Relaxed structures: Fm-3m BaTe(100) on I41/amd TiO2(101)

4 cells of BaTe(100) on 5 of TiO2(101), with [01-1] along [10-1]; the film is strained by +3.1% and −4.7% in the plane and +0.4% along its normal. The learned potential PET-MAD placed the film on the substrate, for up to three pairs of terminations. DFT then relaxed up to 6 Å on each side of the interface, with the rest of the substrate held and the rest of the film rigid, and the same atoms of each slab alone.

The interface (24 Ba, 120 O, 24 Te and 60 Ti atoms), relaxed in r2SCAN+rVV10:
228
Lattice="0 10.2416 0 -9.4633 -5.1208 0 0 0 53.76" pbc="T T F"
O -7.575 0.949 7.012
O -3.79 0.949 7.012
O -0.004 0.949 7.012
O -5.682 6.07 7.012
O -1.897 6.07 7.012
O -7.573 -2.058 7.645
O -5.68 3.062 7.645
O -1.895 3.062 7.645
O -3.787 8.183 7.645
O -0.002 8.183 7.645
Ti -5.682 -2.56 7.867
Ti -7.574 2.561 7.867
Ti -3.789 2.561 7.867
Ti -0.004 2.561 7.867
Ti -1.896 7.681 7.867
O -5.681 -0.605 8.417
O -1.896 -0.605 8.417
Ti -7.579 -0.228 8.435
Ti -3.794 -0.228 8.435
O -7.574 4.516 8.417
O -3.788 4.516 8.417
O -0.003 4.516 8.417
Ti -5.687 4.893 8.435
Ti -1.901 4.893 8.435
Ti -0.009 10.013 8.435
O -7.572 1.625 9.376
O -3.787 1.625 9.376
O -0.002 1.625 9.376
O -5.68 6.746 9.376
O -1.894 6.746 9.376
O -7.572 -0.619 10.474
O -3.787 -0.619 10.474
O -5.679 4.502 10.474
O -1.894 4.502 10.474
O -0.001 9.622 10.474
Ti -9.459 -3.983 11.271
Ti -7.566 1.138 11.271
Ti -3.781 1.137 11.271
Ti -5.674 6.258 11.271
Ti -1.888 6.258 11.271
O -7.571 -3.581 11.397
O -5.678 1.54 11.397
O -1.893 1.54 11.397
O -3.785 6.661 11.397
O 0 6.661 11.397
O -5.678 -2.102 11.952
O -7.571 3.019 11.952
O -3.785 3.019 11.952
O 0 3.019 11.952
O -1.893 8.139 11.952
Ti -7.571 -1.735 12.098
Ti -3.785 -1.735 12.098
Ti -5.678 3.386 12.098
Ti -1.893 3.386 12.098
Ti 0 8.506 12.098
O -7.571 0.108 12.832
O -3.785 0.109 12.832
O 0 0.108 12.832
O -5.678 5.229 12.832
O -1.893 5.229 12.832
O -7.571 -2.068 14.003
O -5.678 3.053 14.003
O -1.893 3.053 14.003
O -3.785 8.174 14.003
O 0 8.174 14.003
Ti -7.571 -0.224 14.736
Ti -3.785 -0.224 14.736
Ti -5.678 4.897 14.736
Ti -1.893 4.897 14.736
Ti 0 10.018 14.736
O -5.678 0.143 14.882
O -1.893 0.143 14.882
O -7.571 5.264 14.882
O -3.785 5.264 14.882
O 0 5.264 14.882
O -7.571 1.62 15.47
O -3.785 1.62 15.47
O 0 1.62 15.47
O -5.678 6.74 15.47
O -1.893 6.74 15.47
Ti -7.571 -3.134 15.615
Ti -5.678 1.986 15.615
Ti -1.893 1.986 15.615
Ti -3.785 7.107 15.615
Ti 0 7.107 15.615
O -7.571 -1.291 16.349
O -3.785 -1.291 16.349
O -5.678 3.83 16.349
O -1.893 3.83 16.349
O 0 8.951 16.349
O -7.571 -3.467 17.52
O -5.678 1.654 17.52
O -1.893 1.654 17.52
O -3.785 6.775 17.52
O 0 6.775 17.52
Ti -7.571 -1.623 18.253
Ti -3.785 -1.623 18.253
Ti -5.678 3.498 18.253
Ti -1.893 3.498 18.253
Ti 0 8.618 18.253
O -5.678 -1.256 18.399
O -7.571 3.865 18.399
O -3.785 3.865 18.399
O 0 3.865 18.399
O -1.893 8.985 18.399
O -7.571 0.221 18.987
O -3.785 0.22 18.987
O 0 0.221 18.987
O -5.678 5.341 18.987
O -1.893 5.341 18.987
Ti -5.678 0.588 19.133
Ti -1.893 0.588 19.133
Ti -7.571 5.708 19.133
Ti -3.785 5.708 19.133
Ti 0 5.708 19.133
O -7.571 -2.69 19.866
O -5.678 2.431 19.866
O -1.893 2.431 19.866
O -3.785 7.552 19.866
O 0 7.552 19.866
O -5.678 0.255 21.037
O -1.893 0.255 21.037
O -7.571 5.376 21.037
O -3.785 5.376 21.037
O 0 5.376 21.037
Ti -7.571 -3.022 21.771
Ti -5.678 2.099 21.771
Ti -1.893 2.099 21.771
Ti -3.785 7.219 21.771
Ti 0 7.219 21.771
O -9.461 -2.659 21.901
O -5.679 -2.657 21.899
O -7.57 2.456 21.905
O -3.783 2.454 21.907
O -1.894 7.575 21.907
O -7.571 -1.177 22.467
O -3.783 -1.18 22.473
O -9.462 3.93 22.506
O -5.679 3.929 22.509
O -1.894 3.941 22.474
Ti -5.676 -0.795 22.576
Ti -1.889 -0.801 22.629
Ti -3.787 4.319 22.634
Ti -0.001 4.326 22.58
Ti -7.57 4.322 22.662
O -5.672 1.017 23.389
O -1.859 0.998 23.386
O -7.567 6.11 23.392
O -3.819 6.117 23.386
O -0.007 6.136 23.389
O -5.676 -1.177 24.457
O -3.755 3.899 24.537
O -0.002 3.939 24.462
O -1.92 9.022 24.531
O -7.574 3.895 24.588
Ti -5.672 0.718 25.346
Ti -1.886 0.653 25.343
Ti -3.791 5.766 25.343
Ti -0.006 5.836 25.346
Ti -7.57 5.72 25.368
O -9.448 -4.125 25.524
O -3.775 1.047 25.457
O -7.571 1.077 25.452
O -5.691 6.114 25.531
O -1.904 6.163 25.459
O -7.568 -2.594 25.925
Ti -5.714 -2.137 25.949
Ti -9.42 -2.138 25.96
O -1.842 2.508 26.045
O -3.833 7.632 26.025
Ti -1.962 8.08 26.134
O -5.647 2.491 26.234
Ti -3.718 2.956 26.151
O -0.035 7.612 26.225
Ti -7.575 2.939 26.259
O -5.671 -0.505 26.808
O -0.009 4.62 26.81
O -1.859 -0.457 26.858
O -7.567 4.667 26.945
O -3.82 4.665 26.865
Ba -0.383 -0.206 29.011
Ba -5.371 4.918 28.979
Te -7.622 -2.707 29.25
Te -7.606 2.215 29.164
Te -2.991 2.326 29.15
Te -2.77 7.459 29.153
Ba -5.184 -0.25 29.325
Ba -0.59 4.874 29.31
Te -0.523 -0.218 32.635
Te -5.244 4.904 32.624
Ba -7.615 -2.8 32.713
Ba -2.894 2.342 32.678
Ba -7.614 2.36 32.688
Ba -2.873 7.461 32.679
Te -5.253 -0.222 32.77
Te -0.512 4.899 32.763
Te -7.615 -2.781 36.204
Ba -5.249 -0.221 36.204
Ba -0.518 -0.221 36.204
Te -7.615 2.339 36.204
Te -2.884 2.339 36.204
Ba -5.249 4.9 36.204
Ba -0.518 4.9 36.204
Te -2.884 7.46 36.204
Ba -7.615 -2.781 39.73
Te -5.249 -0.221 39.73
Te -0.518 -0.221 39.73
Ba -7.615 2.339 39.73
Ba -2.884 2.339 39.73
Te -5.249 4.9 39.73
Te -0.518 4.9 39.73
Ba -2.884 7.46 39.73
Te -7.611 -2.776 43.235
Te -7.611 2.345 43.235
Te -2.879 2.345 43.235
Te -2.879 7.466 43.235
Ba -5.243 -0.216 43.257
Ba -0.511 -0.216 43.257
Ba -5.243 4.905 43.257
Ba -0.511 4.905 43.257
Ba -7.608 -2.778 46.66
Te -5.244 -0.216 46.742
Te -0.512 -0.216 46.742
Ba -7.608 2.343 46.66
Ba -2.876 2.343 46.66
Te -5.244 4.905 46.742
Te -0.512 4.905 46.742
Ba -2.876 7.463 46.66

The strained slab of Fm-3m BaTe(100) alone (24 Ba and 24 Te atoms), relaxed in r2SCAN+rVV10:
48
Lattice="0 10.2416 0 -9.4633 -5.1208 0 0 0 30.72" pbc="T T F"
Te -7.612 -2.795 6.584
Te -7.612 2.326 6.583
Te -2.882 2.326 6.585
Te -2.882 7.446 6.585
Ba -5.245 -0.237 6.666
Ba -0.513 -0.236 6.666
Ba -5.245 4.885 6.666
Ba -0.513 4.885 6.665
Ba -7.615 -2.799 10.07
Te -5.251 -0.235 10.092
Te -0.519 -0.235 10.092
Ba -7.615 2.326 10.07
Ba -2.883 2.324 10.069
Te -5.25 4.885 10.091
Te -0.519 4.886 10.092
Ba -2.884 7.444 10.069
Te -7.62 -2.8 13.598
Ba -5.254 -0.239 13.598
Ba -0.522 -0.239 13.598
Te -7.62 2.321 13.598
Te -2.888 2.321 13.598
Ba -5.254 4.881 13.598
Ba -0.522 4.881 13.598
Te -2.888 7.442 13.598
Ba -7.62 -2.8 17.124
Te -5.254 -0.239 17.124
Te -0.522 -0.239 17.124
Ba -7.62 2.321 17.124
Ba -2.888 2.321 17.124
Te -5.254 4.881 17.124
Te -0.522 4.881 17.124
Ba -2.888 7.442 17.124
Te -7.616 -2.794 20.63
Te -7.616 2.327 20.63
Te -2.884 2.327 20.63
Te -2.884 7.448 20.63
Ba -5.248 -0.234 20.651
Ba -0.516 -0.234 20.651
Ba -5.248 4.886 20.651
Ba -0.516 4.886 20.651
Ba -7.612 -2.796 24.055
Te -5.248 -0.234 24.137
Te -0.517 -0.234 24.137
Ba -7.612 2.324 24.055
Ba -2.881 2.324 24.055
Te -5.248 4.886 24.137
Te -0.517 4.886 24.137
Ba -2.881 7.445 24.055
